Relaxed structures from a DFT study of Nb(OEt)5 adsorbed on bare Cu(111)

They can include metastable forms and reference structures, such as a clean host or a free molecule. Learned potentials proposed many of the starting structures, and made any amorphous part.

A slab (C10Cu108H25NbO5), relaxed in r2SCAN+rVV10 with the first 54 atoms held:
149
Lattice="13.0813 0 0 -6.5407 11.3288 0 0 0 30" pbc="T T F"
Cu 2.907 0 5
Cu 7.267 0 5
Cu 11.628 0 5
Cu 0.727 1.259 5
Cu 5.087 1.259 5
Cu 9.448 1.259 5
Cu -1.454 2.518 5
Cu 2.907 2.518 5
Cu 7.267 2.518 5
Cu 0.727 3.776 5
Cu 5.087 3.776 5
Cu 9.448 3.776 5
Cu -1.454 5.035 5
Cu 2.907 5.035 5
Cu 7.267 5.035 5
Cu -3.634 6.294 5
Cu 0.727 6.294 5
Cu 5.087 6.294 5
Cu -1.454 7.553 5
Cu 2.907 7.553 5
Cu 7.267 7.553 5
Cu -3.634 8.811 5
Cu 0.727 8.811 5
Cu 5.087 8.811 5
Cu -5.814 10.07 5
Cu -1.454 10.07 5
Cu 2.907 10.07 5
Cu 1.454 0 7.056
Cu 5.814 0 7.056
Cu 10.174 0 7.056
Cu -0.727 1.259 7.056
Cu 3.634 1.259 7.056
Cu 7.994 1.259 7.056
Cu 1.454 2.518 7.056
Cu 5.814 2.518 7.056
Cu 10.174 2.518 7.056
Cu -0.727 3.776 7.056
Cu 3.634 3.776 7.056
Cu 7.994 3.776 7.056
Cu -2.907 5.035 7.056
Cu 1.454 5.035 7.056
Cu 5.814 5.035 7.056
Cu -0.727 6.294 7.056
Cu 3.634 6.294 7.056
Cu 7.994 6.294 7.056
Cu -2.907 7.553 7.056
Cu 1.454 7.553 7.056
Cu 5.814 7.553 7.056
Cu -5.087 8.811 7.056
Cu -0.727 8.811 7.056
Cu 3.634 8.811 7.056
Cu -2.907 10.07 7.056
Cu 1.454 10.07 7.056
Cu 5.814 10.07 7.056
Cu 2.168 1.246 9.101
Cu 6.534 1.244 9.095
Cu 10.894 1.247 9.081
Cu 0.003 2.52 9.127
Cu 4.356 2.507 9.09
Cu 8.718 2.501 9.089
Cu -2.178 3.782 9.123
Cu 2.154 3.765 9.127
Cu 6.538 3.763 9.091
Cu 4.36 5.021 9.089
Cu 8.714 5.021 9.095
Cu -2.178 6.264 9.131
Cu 2.171 6.28 9.091
Cu 6.534 6.282 9.097
Cu -0.008 7.54 9.091
Cu 4.352 7.536 9.096
Cu 8.712 7.546 9.088
Cu -2.191 8.802 9.092
Cu 2.173 8.797 9.094
Cu 6.531 8.799 9.095
Cu -4.371 10.06 9.092
Cu -0.009 10.056 9.097
Cu 4.349 10.053 9.094
Cu -2.188 11.318 9.097
Cu 2.172 11.312 9.096
Cu 6.528 11.319 9.095
Cu -0.018 5.007 9.174
Cu 0.712 1.214 11.139
Cu 5.087 1.235 11.139
Cu 9.434 1.232 11.124
Cu 2.928 2.475 11.111
Cu 7.251 2.495 11.129
Cu 11.6 2.478 11.118
Cu 9.412 3.744 11.115
Cu 5.087 3.757 11.129
Cu 2.928 5.038 11.102
Cu 7.249 5.016 11.135
Cu 0.738 6.319 11.118
Cu 5.086 6.279 11.141
Cu 9.395 6.296 11.108
Cu 2.907 7.546 11.14
Cu 7.246 7.541 11.14
Cu -1.46 7.566 11.11
Cu -3.649 8.801 11.129
Cu 0.722 8.81 11.138
Cu 5.075 8.791 11.133
Cu 7.257 10.044 11.131
Cu -1.464 10.062 11.138
Cu 2.894 10.05 11.137
Cu -3.643 11.303 11.135
Cu 0.718 11.311 11.136
Cu 5.064 11.299 11.12
Cu 0.737 3.737 11.268
Cu -1.495 5.031 11.289
O 0.856 3.807 13.289
O -1.578 5.116 13.339
H 2.647 4.816 13.398
H -3.348 6.184 13.427
H 5.007 11.193 13.399
H 8.469 3.352 13.588
H -1.408 7.777 13.582
H 3.094 2.36 13.655
H 8.637 0.859 13.852
Nb -0.969 3.278 13.946
H -5.745 10.464 13.925
C 2.011 4.184 14.04
C -2.471 5.962 14.06
O -0.503 1.449 14.174
C 12.038 0.163 14.346
O 10.306 2.874 14.331
C 8.913 2.896 14.488
C 2.771 2.967 14.509
C -1.767 7.235 14.465
C 8.363 1.501 14.695
C 6.571 10.493 14.707
H 7.273 1.531 14.753
H 6.139 9.494 14.796
H 1.677 4.796 14.884
H -2.836 5.424 14.942
H -2.45 7.894 15.007
H 11.247 0.211 15.106
H 2.146 2.342 15.15
H 3.664 3.27 15.063
H -0.907 7.01 15.099
H 8.668 3.547 15.338
H 8.754 1.058 15.613
O -0.469 3.847 15.686
H -6.03 10.757 15.651
H -0.089 2.15 16.776
C -0.442 3.178 16.935
H 10.551 2.645 16.966
C -1.81 3.181 17.585
H 0.29 3.693 17.565
H -2.164 4.204 17.725
H 11.319 2.695 18.562

A slab (C10Cu108H25NbO5), relaxed in r2SCAN+rVV10 with the first 54 atoms held:
149
Lattice="13.0813 0 0 -6.5407 11.3288 0 0 0 30" pbc="T T F"
Cu 2.907 0 5
Cu 7.267 0 5
Cu 11.628 0 5
Cu 0.727 1.259 5
Cu 5.087 1.259 5
Cu 9.448 1.259 5
Cu -1.454 2.518 5
Cu 2.907 2.518 5
Cu 7.267 2.518 5
Cu 0.727 3.776 5
Cu 5.087 3.776 5
Cu 9.448 3.776 5
Cu -1.454 5.035 5
Cu 2.907 5.035 5
Cu 7.267 5.035 5
Cu -3.634 6.294 5
Cu 0.727 6.294 5
Cu 5.087 6.294 5
Cu -1.454 7.553 5
Cu 2.907 7.553 5
Cu 7.267 7.553 5
Cu -3.634 8.811 5
Cu 0.727 8.811 5
Cu 5.087 8.811 5
Cu -5.814 10.07 5
Cu -1.454 10.07 5
Cu 2.907 10.07 5
Cu 1.454 0 7.056
Cu 5.814 0 7.056
Cu 10.174 0 7.056
Cu -0.727 1.259 7.056
Cu 3.634 1.259 7.056
Cu 7.994 1.259 7.056
Cu 1.454 2.518 7.056
Cu 5.814 2.518 7.056
Cu 10.174 2.518 7.056
Cu -0.727 3.776 7.056
Cu 3.634 3.776 7.056
Cu 7.994 3.776 7.056
Cu -2.907 5.035 7.056
Cu 1.454 5.035 7.056
Cu 5.814 5.035 7.056
Cu -0.727 6.294 7.056
Cu 3.634 6.294 7.056
Cu 7.994 6.294 7.056
Cu -2.907 7.553 7.056
Cu 1.454 7.553 7.056
Cu 5.814 7.553 7.056
Cu -5.087 8.811 7.056
Cu -0.727 8.811 7.056
Cu 3.634 8.811 7.056
Cu -2.907 10.07 7.056
Cu 1.454 10.07 7.056
Cu 5.814 10.07 7.056
Cu 0 -0.001 9.117
Cu 2.15 1.245 9.132
Cu 6.537 1.244 9.094
Cu 10.903 1.267 9.123
Cu 4.356 2.502 9.095
Cu 8.716 2.501 9.103
Cu 10.904 3.75 9.128
Cu 2.174 3.761 9.092
Cu 6.534 3.763 9.097
Cu -0.007 5.02 9.09
Cu 4.353 5.019 9.097
Cu 8.714 5.025 9.091
Cu -2.192 6.287 9.089
Cu 2.172 6.279 9.095
Cu 6.531 6.28 9.095
Cu -0.009 7.538 9.097
Cu 4.349 7.535 9.096
Cu 8.71 7.543 9.092
Cu -2.188 8.801 9.097
Cu 2.172 8.795 9.097
Cu 6.526 8.8 9.091
Cu -4.369 10.058 9.096
Cu -0.006 10.055 9.095
Cu 4.352 10.055 9.075
Cu -2.182 11.318 9.089
Cu 2.178 11.314 9.094
Cu -0.016 2.486 9.174
Cu 5.086 1.24 11.133
Cu 9.424 1.226 11.14
Cu 2.916 2.513 11.118
Cu 7.251 2.497 11.135
Cu 0.743 3.794 11.116
Cu 5.083 3.76 11.14
Cu 9.4 3.776 11.117
Cu 2.908 5.027 11.138
Cu 7.246 5.021 11.138
Cu -1.46 5.058 11.1
Cu 0.723 6.29 11.138
Cu 5.075 6.276 11.136
Cu 9.432 6.285 11.129
Cu -1.464 7.546 11.141
Cu 2.896 7.532 11.139
Cu 7.256 7.525 11.131
Cu -3.64 8.786 11.137
Cu 0.718 8.792 11.137
Cu 5.068 8.787 11.124
Cu -1.452 10.047 11.142
Cu 2.895 10.037 11.126
Cu 7.258 10.014 11.115
Cu -3.605 11.287 11.111
Cu 0.713 11.306 11.132
Cu 5.045 11.285 11.104
Cu 0.733 1.213 11.27
Cu 11.586 2.516 11.277
O 0.652 0.914 13.257
O -1.454 2.707 13.296
H -1.307 4.753 13.41
H 8.058 0.12 13.529
H 2.553 0.173 13.54
H 2.667 2.68 13.553
H 7.158 9.202 13.609
H 9.358 4.099 13.678
H 5.102 7.771 13.814
Nb 11.778 0.787 13.894
H 2.735 9.3 13.934
C -1.608 3.906 14.047
C 1.805 0.775 14.081
O 9.936 0.56 14.179
O 5.626 10.32 14.368
C 2.14 11.308 14.429
C 2.373 2.125 14.452
C 10.052 4.08 14.527
C 6.514 9.241 14.505
H 6.465 7.104 14.719
C 5.762 7.939 14.67
C 2.264 9.838 14.761
H -0.91 3.861 14.891
H 1.272 9.41 14.923
H 1.527 0.217 14.983
H 1.631 2.716 14.992
H 3.263 2.008 15.076
H 9.949 5.025 15.066
H 8.205 0.541 15.241
H 9.762 3.259 15.186
H 7.171 9.424 15.366
O -0.826 1.489 15.604
H 5.158 7.949 15.579
H 2.869 9.689 15.658
H 5.676 11.15 16.81
C 12.105 0.911 16.888
H 11.087 1.114 17.244
H 1.061 1.28 17.48
C 0.051 1.494 17.833
H -0.064 2.577 17.904
H -0.066 1.067 18.831

A slab (C10Cu108H25NbO5), relaxed in r2SCAN+rVV10 with the first 54 atoms held:
149
Lattice="13.0813 0 0 -6.5407 11.3288 0 0 0 30" pbc="T T F"
Cu 2.907 0 5
Cu 7.267 0 5
Cu 11.628 0 5
Cu 0.727 1.259 5
Cu 5.087 1.259 5
Cu 9.448 1.259 5
Cu -1.454 2.518 5
Cu 2.907 2.518 5
Cu 7.267 2.518 5
Cu 0.727 3.776 5
Cu 5.087 3.776 5
Cu 9.448 3.776 5
Cu -1.454 5.035 5
Cu 2.907 5.035 5
Cu 7.267 5.035 5
Cu -3.634 6.294 5
Cu 0.727 6.294 5
Cu 5.087 6.294 5
Cu -1.454 7.553 5
Cu 2.907 7.553 5
Cu 7.267 7.553 5
Cu -3.634 8.811 5
Cu 0.727 8.811 5
Cu 5.087 8.811 5
Cu -5.814 10.07 5
Cu -1.454 10.07 5
Cu 2.907 10.07 5
Cu 1.454 0 7.056
Cu 5.814 0 7.056
Cu 10.174 0 7.056
Cu -0.727 1.259 7.056
Cu 3.634 1.259 7.056
Cu 7.994 1.259 7.056
Cu 1.454 2.518 7.056
Cu 5.814 2.518 7.056
Cu 10.174 2.518 7.056
Cu -0.727 3.776 7.056
Cu 3.634 3.776 7.056
Cu 7.994 3.776 7.056
Cu -2.907 5.035 7.056
Cu 1.454 5.035 7.056
Cu 5.814 5.035 7.056
Cu -0.727 6.294 7.056
Cu 3.634 6.294 7.056
Cu 7.994 6.294 7.056
Cu -2.907 7.553 7.056
Cu 1.454 7.553 7.056
Cu 5.814 7.553 7.056
Cu -5.087 8.811 7.056
Cu -0.727 8.811 7.056
Cu 3.634 8.811 7.056
Cu -2.907 10.07 7.056
Cu 1.454 10.07 7.056
Cu 5.814 10.07 7.056
Cu 2.166 1.232 9.083
Cu 10.893 1.248 9.09
Cu 6.544 1.265 9.137
Cu -0.005 2.502 9.096
Cu 4.352 2.513 9.116
Cu 8.693 2.51 9.13
Cu 6.514 3.743 9.145
Cu 2.174 3.765 9.087
Cu 10.898 3.762 9.092
Cu -0.004 5.023 9.094
Cu 8.722 5.021 9.067
Cu -2.177 6.281 9.09
Cu 2.173 6.285 9.086
Cu 6.517 6.29 9.099
Cu -0.005 7.544 9.097
Cu 4.364 7.52 9.136
Cu 8.715 7.536 9.087
Cu -2.188 8.796 9.095
Cu 2.172 8.803 9.092
Cu 6.53 8.8 9.098
Cu -4.371 10.051 9.091
Cu -0.01 10.06 9.094
Cu 4.349 10.058 9.093
Cu -2.19 11.312 9.086
Cu 2.171 11.318 9.091
Cu 6.528 11.314 9.095
Cu 4.371 5.027 9.162
Cu 0.699 1.231 11.14
Cu 5.064 1.194 11.109
Cu 9.454 1.223 11.116
Cu 2.838 2.474 11.086
Cu 11.616 2.497 11.134
Cu 0.695 3.755 11.137
Cu 9.469 3.775 11.117
Cu -1.456 5.021 11.137
Cu 2.841 5.03 11.105
Cu 7.289 5.043 11.055
Cu -3.625 6.285 11.107
Cu 0.701 6.283 11.139
Cu -1.461 7.537 11.136
Cu 2.88 7.538 11.115
Cu 7.289 7.563 11.117
Cu -3.634 8.8 11.134
Cu 0.715 8.794 11.143
Cu 5.079 8.82 11.127
Cu -1.462 10.039 11.135
Cu 2.894 10.048 11.133
Cu 7.259 10.057 11.137
Cu -3.656 11.297 11.126
Cu 0.723 11.296 11.129
Cu 5.077 11.313 11.14
Cu 5.023 3.724 11.234
Cu 7.276 2.514 11.299
Cu 5.119 6.3 11.296
O 4.722 3.617 13.27
H 2.911 2.668 13.424
O 7.351 2.818 13.392
O 5.334 6.254 13.395
H -3.402 6.43 13.471
H 4.768 0.944 13.581
H 8.469 1.12 13.612
H 3.286 6.461 13.564
Nb 6.432 4.581 13.66
H 4.353 8.73 13.67
H 9.984 3.124 13.881
H 7.936 8.17 13.925
C 3.817 2.83 14.03
O 7.988 5.522 14.111
C 8.178 1.994 14.21
C 4.192 6.638 14.164
C 9.051 6.39 14.382
C 4.418 1.51 14.453
C 4.296 8.093 14.559
C 9.408 2.714 14.717
C 8.554 7.774 14.735
H 3.525 3.421 14.907
H -3.68 8.449 14.875
H 3.663 0.904 14.961
H 7.565 1.631 15.045
H 4.131 5.993 15.049
H 5.261 1.667 15.127
H 3.415 8.393 15.131
H -3.411 5.959 15.178
H 5.19 8.267 15.162
H 10.047 2.011 15.257
H 9.143 3.533 15.387
O 5.973 4.354 15.501
H 7.96 7.756 15.651
H 7.484 5.294 16.534
C 6.525 4.798 16.725
H 5.842 5.542 17.151
H 7.398 2.902 17.259
C 6.699 3.631 17.673
H 5.744 3.134 17.848
H 7.091 3.979 18.631

A slab (C10Cu108H25NbO5), relaxed in r2SCAN+rVV10 with the first 54 atoms held:
149
Lattice="13.0813 0 0 -6.5407 11.3288 0 0 0 30" pbc="T T F"
Cu 2.907 0 5
Cu 7.267 0 5
Cu 11.628 0 5
Cu 0.727 1.259 5
Cu 5.087 1.259 5
Cu 9.448 1.259 5
Cu -1.454 2.518 5
Cu 2.907 2.518 5
Cu 7.267 2.518 5
Cu 0.727 3.776 5
Cu 5.087 3.776 5
Cu 9.448 3.776 5
Cu -1.454 5.035 5
Cu 2.907 5.035 5
Cu 7.267 5.035 5
Cu -3.634 6.294 5
Cu 0.727 6.294 5
Cu 5.087 6.294 5
Cu -1.454 7.553 5
Cu 2.907 7.553 5
Cu 7.267 7.553 5
Cu -3.634 8.811 5
Cu 0.727 8.811 5
Cu 5.087 8.811 5
Cu -5.814 10.07 5
Cu -1.454 10.07 5
Cu 2.907 10.07 5
Cu 1.454 0 7.056
Cu 5.814 0 7.056
Cu 10.174 0 7.056
Cu -0.727 1.259 7.056
Cu 3.634 1.259 7.056
Cu 7.994 1.259 7.056
Cu 1.454 2.518 7.056
Cu 5.814 2.518 7.056
Cu 10.174 2.518 7.056
Cu -0.727 3.776 7.056
Cu 3.634 3.776 7.056
Cu 7.994 3.776 7.056
Cu -2.907 5.035 7.056
Cu 1.454 5.035 7.056
Cu 5.814 5.035 7.056
Cu -0.727 6.294 7.056
Cu 3.634 6.294 7.056
Cu 7.994 6.294 7.056
Cu -2.907 7.553 7.056
Cu 1.454 7.553 7.056
Cu 5.814 7.553 7.056
Cu -5.087 8.811 7.056
Cu -0.727 8.811 7.056
Cu 3.634 8.811 7.056
Cu -2.907 10.07 7.056
Cu 1.454 10.07 7.056
Cu 5.814 10.07 7.056
Cu 2.176 1.248 9.09
Cu 6.53 1.233 9.083
Cu 10.9 1.264 9.13
Cu -0.028 2.508 9.129
Cu 4.357 2.502 9.093
Cu 8.723 2.514 9.116
Cu 2.176 3.763 9.091
Cu 6.535 3.764 9.086
Cu -0.019 5.02 9.114
Cu 4.36 5.024 9.092
Cu 8.721 5.007 9.116
Cu -2.179 6.269 9.115
Cu 2.187 6.279 9.083
Cu 6.534 6.29 9.085
Cu -0.008 7.54 9.085
Cu 4.357 7.541 9.094
Cu 8.718 7.532 9.099
Cu -2.195 8.803 9.086
Cu 2.173 8.795 9.094
Cu 6.534 8.8 9.096
Cu -4.369 10.057 9.096
Cu -0.011 10.053 9.091
Cu 4.348 10.053 9.088
Cu -2.19 11.313 9.094
Cu 2.172 11.311 9.09
Cu 6.533 11.316 9.091
Cu 10.894 3.761 9.208
Cu 0.742 1.22 11.109
Cu 5.066 1.231 11.133
Cu 9.412 1.2 11.113
Cu 2.908 2.493 11.134
Cu 7.213 2.477 11.08
Cu 0.763 3.759 11.115
Cu 5.062 3.758 11.124
Cu 2.912 5.021 11.134
Cu 7.223 5.038 11.095
Cu 0.758 6.306 11.078
Cu 5.073 6.281 11.138
Cu 9.439 6.277 11.142
Cu 2.91 7.541 11.135
Cu 7.257 7.534 11.136
Cu -1.463 7.573 11.099
Cu -3.644 8.793 11.134
Cu 0.722 8.807 11.127
Cu 5.082 8.785 11.14
Cu 2.897 10.04 11.138
Cu 7.263 10.039 11.135
Cu -1.466 10.056 11.138
Cu -3.639 11.301 11.136
Cu 0.705 11.3 11.134
Cu 5.082 11.273 11.106
Cu 11.63 2.486 11.281
Cu 9.396 3.757 11.258
Cu -1.44 5.053 11.254
O 11.56 2.446 13.341
H 6.982 2.864 13.401
O 8.98 3.288 13.414
O -0.792 5.169 13.424
H 0.679 6.588 13.427
H 11.529 0.393 13.474
H 0.83 1.076 13.502
H 7.371 4.567 13.668
H 8.144 6.85 13.704
H -0.951 7.199 13.753
C 7.675 3.542 13.924
Nb -2.393 4.157 13.93
H -3.009 8.39 13.899
C -0.257 6.374 13.965
C 11.839 1.26 14.078
O 9.738 5.739 14.326
C 0.228 1.17 14.415
C 8.818 6.774 14.571
C -3.562 8.095 14.796
H 0.567 2.064 14.941
H 0.425 0.289 15.032
H 11.22 1.259 14.983
H -4.301 8.873 15
C 7.599 3.301 15.414
C 0.011 6.25 15.448
H 8.213 6.495 15.444
H 7.908 2.281 15.649
H 0.674 5.405 15.646
H -2.869 8.037 15.637
O -2.075 3.689 15.71
H 6.571 3.438 15.755
H 0.495 7.161 15.807
H 8.242 3.993 15.961
H -0.918 6.109 16.004
H -0.702 2.534 16.694
C -1.519 3.227 16.919
H 10.084 1.694 17.25
H -1.09 4.09 17.441
C 10.508 2.554 17.77
H 9.699 3.246 18.005
H 10.952 2.208 18.705

The free adsorbate (C10H25NbO5), relaxed in r2SCAN+rVV10:
41
C10H25NbO5
Nb 0.619 0.195 -0.629
C -0.274 1.223 2.985
C 0.208 -0.097 2.42
O 0.992 0.1 1.268
H -0.869 1.065 3.887
H 0.574 1.862 3.236
H -0.889 1.751 2.253
H 0.829 -0.617 3.159
H -0.642 -0.751 2.191
C -1.748 3.211 -0.789
C -1.191 2.315 -1.876
O 0.075 1.802 -1.513
H -1.056 4.026 -0.576
H -1.904 2.643 0.13
H -2.705 3.638 -1.097
H -1.06 2.88 -2.805
H -1.882 1.489 -2.084
C -3.012 -1.62 0.543
C -2.507 -0.204 0.336
O -1.225 -0.191 -0.224
H -3.041 -2.159 -0.405
H -2.36 -2.166 1.227
H -4.019 -1.605 0.964
H -2.5 0.333 1.294
H -3.189 0.341 -0.329
C 4.736 0.044 -0.364
C 3.602 1.004 -0.062
O 2.451 0.652 -0.777
H 4.459 -0.971 -0.078
H 4.971 0.05 -1.428
H 5.632 0.33 0.192
H 3.357 0.991 1.008
H 3.883 2.029 -0.334
C 0.007 -3.523 -0.948
C -0.134 -2.438 -1.994
O 0.734 -1.357 -1.721
H -0.657 -4.361 -1.172
H 1.033 -3.891 -0.914
H -0.254 -3.132 0.038
H -1.167 -2.071 -2.03
H 0.123 -2.822 -2.987

A slab (C10Cu108H25NbO5), relaxed in rev-vdW-DF2 with the first 54 atoms held:
149
Lattice="13.2553 0 0 -6.6277 11.4794 0 0 0 30.399" pbc="T T F"
Cu 2.946 0 5.066
Cu 7.364 0 5.066
Cu 11.783 0 5.066
Cu 0.737 1.276 5.066
Cu 5.155 1.276 5.066
Cu 9.574 1.276 5.066
Cu -1.473 2.551 5.066
Cu 2.946 2.551 5.066
Cu 7.364 2.551 5.066
Cu 0.737 3.826 5.066
Cu 5.155 3.826 5.066
Cu 9.574 3.826 5.066
Cu -1.473 5.102 5.066
Cu 2.946 5.102 5.066
Cu 7.364 5.102 5.066
Cu -3.682 6.378 5.066
Cu 0.737 6.378 5.066
Cu 5.155 6.378 5.066
Cu -1.473 7.654 5.066
Cu 2.946 7.654 5.066
Cu 7.364 7.654 5.066
Cu -3.682 8.928 5.066
Cu 0.737 8.928 5.066
Cu 5.155 8.928 5.066
Cu -5.891 10.204 5.066
Cu -1.473 10.204 5.066
Cu 2.946 10.204 5.066
Cu 1.473 0 7.15
Cu 5.891 0 7.15
Cu 10.309 0 7.15
Cu -0.737 1.276 7.15
Cu 3.682 1.276 7.15
Cu 8.1 1.276 7.15
Cu 1.473 2.551 7.15
Cu 5.891 2.551 7.15
Cu 10.309 2.551 7.15
Cu -0.737 3.826 7.15
Cu 3.682 3.826 7.15
Cu 8.1 3.826 7.15
Cu -2.946 5.102 7.15
Cu 1.473 5.102 7.15
Cu 5.891 5.102 7.15
Cu -0.737 6.378 7.15
Cu 3.682 6.378 7.15
Cu 8.1 6.378 7.15
Cu -2.946 7.654 7.15
Cu 1.473 7.654 7.15
Cu 5.891 7.654 7.15
Cu -5.155 8.928 7.15
Cu -0.737 8.928 7.15
Cu 3.682 8.928 7.15
Cu -2.946 10.204 7.15
Cu 1.473 10.204 7.15
Cu 5.891 10.204 7.15
Cu 2.195 1.259 9.217
Cu 6.618 1.257 9.214
Cu 11.038 1.261 9.2
Cu 4.412 2.536 9.208
Cu 8.831 2.529 9.206
Cu -2.207 3.826 9.246
Cu 2.178 3.811 9.246
Cu 6.622 3.809 9.211
Cu 4.416 5.084 9.206
Cu 8.828 5.084 9.211
Cu 2.197 6.361 9.209
Cu 6.619 6.362 9.216
Cu -0.011 7.636 9.209
Cu 4.408 7.633 9.216
Cu 8.826 7.643 9.206
Cu -2.222 8.915 9.21
Cu 2.199 8.911 9.215
Cu 6.615 8.911 9.214
Cu -4.43 10.19 9.211
Cu -0.012 10.186 9.217
Cu 4.405 10.183 9.213
Cu -2.219 11.464 9.216
Cu 2.198 11.458 9.214
Cu 6.614 11.466 9.211
Cu -0.001 2.551 9.25
Cu -0.022 5.068 9.298
Cu -2.207 6.341 9.25
Cu 2.962 5.099 11.244
Cu 0.719 1.223 11.283
Cu 5.15 1.245 11.288
Cu 9.557 1.241 11.271
Cu 2.962 2.502 11.255
Cu 7.345 2.522 11.278
Cu 11.752 2.502 11.281
Cu 5.15 3.801 11.279
Cu 9.533 3.787 11.258
Cu 7.343 5.075 11.286
Cu 0.742 6.395 11.266
Cu 5.149 6.356 11.291
Cu 9.517 6.372 11.251
Cu 2.941 7.639 11.29
Cu 7.339 7.635 11.29
Cu -1.483 7.658 11.256
Cu -3.7 8.911 11.28
Cu 0.726 8.919 11.289
Cu 5.139 8.902 11.284
Cu -1.489 10.187 11.289
Cu 2.929 10.178 11.288
Cu 7.351 10.171 11.277
Cu -3.695 11.447 11.286
Cu 5.131 11.442 11.267
Cu 0.723 11.455 11.285
Cu 0.742 3.78 11.427
Cu -1.518 5.09 11.447
O 0.832 3.845 13.485
O -1.628 5.12 13.536
H 2.588 4.933 13.583
H -3.386 6.228 13.585
H 5.265 11.276 13.615
H 3.154 2.493 13.847
H 8.582 3.213 13.805
H -1.416 7.781 13.867
H 8.867 0.724 14.088
Nb -0.987 3.292 14.158
C 1.979 4.272 14.233
H -5.625 10.711 14.222
C -2.535 5.966 14.251
O -0.469 1.47 14.392
O 10.462 2.841 14.529
C 12.333 0.147 14.576
C 9.068 2.788 14.709
C 2.799 3.089 14.706
C -1.821 7.216 14.724
C 8.59 1.364 14.941
H 7.494 1.345 15.036
C 6.841 10.71 14.989
H 1.62 4.878 15.083
H -2.952 5.406 15.107
H 6.471 9.679 15.099
H 11.513 0.15 15.32
H 3.682 3.44 15.262
H -2.52 7.874 15.264
H 2.205 2.429 15.355
H -0.986 6.955 15.392
H 8.8 3.44 15.562
H 9.032 0.943 15.856
O -0.513 3.881 15.906
H -5.975 11.032 15.945
H 0.109 2.251 17.006
H 10.864 2.39 17.207
C -0.391 3.225 17.162
C -1.746 3.033 17.823
H 0.267 3.848 17.793
H -2.249 4.001 17.962
H 11.635 2.561 18.808

A slab (C10Cu108H25NbO5), relaxed in vdW-DF2 with the first 54 atoms held:
149
Lattice="13.7917 0 0 -6.8958 11.9439 0 0 0 31.629" pbc="T T F"
Cu 3.065 0 5.271
Cu 7.662 0 5.271
Cu 12.259 0 5.271
Cu 0.766 1.327 5.271
Cu 5.363 1.327 5.271
Cu 9.961 1.327 5.271
Cu -1.533 2.655 5.271
Cu 3.065 2.655 5.271
Cu 7.662 2.655 5.271
Cu 0.767 3.981 5.271
Cu 5.363 3.981 5.271
Cu 9.961 3.981 5.271
Cu -1.533 5.308 5.271
Cu 3.065 5.308 5.271
Cu 7.662 5.308 5.271
Cu -3.831 6.636 5.271
Cu 0.766 6.636 5.271
Cu 5.363 6.636 5.271
Cu -1.533 7.963 5.271
Cu 3.065 7.963 5.271
Cu 7.662 7.963 5.271
Cu -3.831 9.289 5.271
Cu 0.767 9.289 5.271
Cu 5.363 9.289 5.271
Cu -6.13 10.617 5.271
Cu -1.533 10.617 5.271
Cu 3.065 10.617 5.271
Cu 1.533 0 7.439
Cu 6.13 0 7.439
Cu 10.726 0 7.439
Cu -0.766 1.327 7.439
Cu 3.831 1.327 7.439
Cu 8.428 1.327 7.439
Cu 1.533 2.655 7.439
Cu 6.13 2.655 7.439
Cu 10.726 2.655 7.439
Cu -0.766 3.981 7.439
Cu 3.831 3.981 7.439
Cu 8.428 3.981 7.439
Cu -3.065 5.308 7.439
Cu 1.533 5.308 7.439
Cu 6.13 5.308 7.439
Cu -0.767 6.636 7.439
Cu 3.831 6.636 7.439
Cu 8.428 6.636 7.439
Cu -3.065 7.963 7.439
Cu 1.533 7.963 7.439
Cu 6.13 7.963 7.439
Cu -5.363 9.289 7.439
Cu -0.767 9.289 7.439
Cu 3.831 9.289 7.439
Cu -3.065 10.617 7.439
Cu 1.533 10.617 7.439
Cu 6.13 10.617 7.439
Cu 2.279 1.297 9.58
Cu 6.88 1.296 9.583
Cu 11.48 1.305 9.571
Cu -0.008 2.645 9.63
Cu 4.587 2.629 9.574
Cu 9.181 2.622 9.573
Cu 2.255 3.955 9.619
Cu 6.884 3.954 9.581
Cu 11.49 3.97 9.622
Cu 4.589 5.279 9.573
Cu 9.179 5.28 9.577
Cu -2.3 6.585 9.621
Cu 2.279 6.608 9.575
Cu 6.882 6.61 9.586
Cu -0.016 7.933 9.576
Cu 4.58 7.932 9.588
Cu 9.178 7.942 9.575
Cu -2.318 9.264 9.579
Cu 2.281 9.26 9.586
Cu 6.877 9.262 9.585
Cu -4.615 10.591 9.583
Cu -0.018 10.587 9.587
Cu 4.578 10.585 9.583
Cu -2.315 11.918 9.587
Cu 2.281 11.912 9.585
Cu 6.876 11.918 9.578
Cu -0.028 5.258 9.683
Cu 0.746 1.255 11.73
Cu 5.35 1.28 11.749
Cu 9.932 1.278 11.728
Cu 3.074 2.585 11.701
Cu 7.629 2.609 11.737
Cu 5.348 3.939 11.74
Cu 9.905 3.928 11.713
Cu 3.076 5.291 11.694
Cu 7.631 5.266 11.748
Cu 0.764 6.638 11.726
Cu 9.897 6.613 11.703
Cu -1.55 7.951 11.711
Cu 5.339 9.248 11.748
Cu -3.857 9.253 11.744
Cu 7.64 10.567 11.743
Cu -3.853 11.893 11.75
Cu 0.743 11.902 11.747
Cu 5.331 11.892 11.721
Cu 12.216 2.593 11.752
Cu 5.35 6.598 11.752
Cu 3.051 7.932 11.753
Cu 7.629 7.928 11.752
Cu 0.746 9.263 11.752
Cu -1.558 10.582 11.752
Cu 3.039 10.575 11.75
Cu 0.764 3.917 11.912
Cu -1.583 5.279 11.918
O 0.815 3.985 14.172
H 2.654 4.947 14.161
O -1.659 5.256 14.245
H -3.372 6.442 14.219
H 12.289 0.067 14.261
H 3.072 2.481 14.518
H 9.263 3.555 14.469
H -1.364 7.932 14.562
H 9.317 1.041 14.698
C 2.048 4.366 14.865
C -2.576 6.167 14.922
H -6.12 11.201 14.927
Nb -0.949 3.522 15.045
O -0.481 1.638 15.127
C 12.712 0.334 15.239
O 11.006 3.032 15.438
C 2.819 3.139 15.354
C 9.574 3.077 15.407
C -1.822 7.407 15.404
H 7.883 1.73 15.473
C 8.974 1.673 15.521
H 1.777 5.02 15.699
H 6.403 10.258 15.729
C 6.864 11.247 15.661
H 3.75 3.459 15.832
H -3.042 5.648 15.767
H -2.514 8.094 15.9
H 11.884 0.39 15.956
H 2.232 2.565 16.074
H -1.036 7.128 16.11
H 9.237 3.712 16.236
H 9.26 1.206 16.466
H -6.502 11.503 16.634
O -0.421 4.11 16.79
H -0.054 2.459 17.993
C -0.386 3.496 18.106
H 11.29 3.021 18.203
H 0.367 4.041 18.681
C -1.756 3.569 18.782
H -2.08 4.607 18.878
H -1.699 3.13 19.781
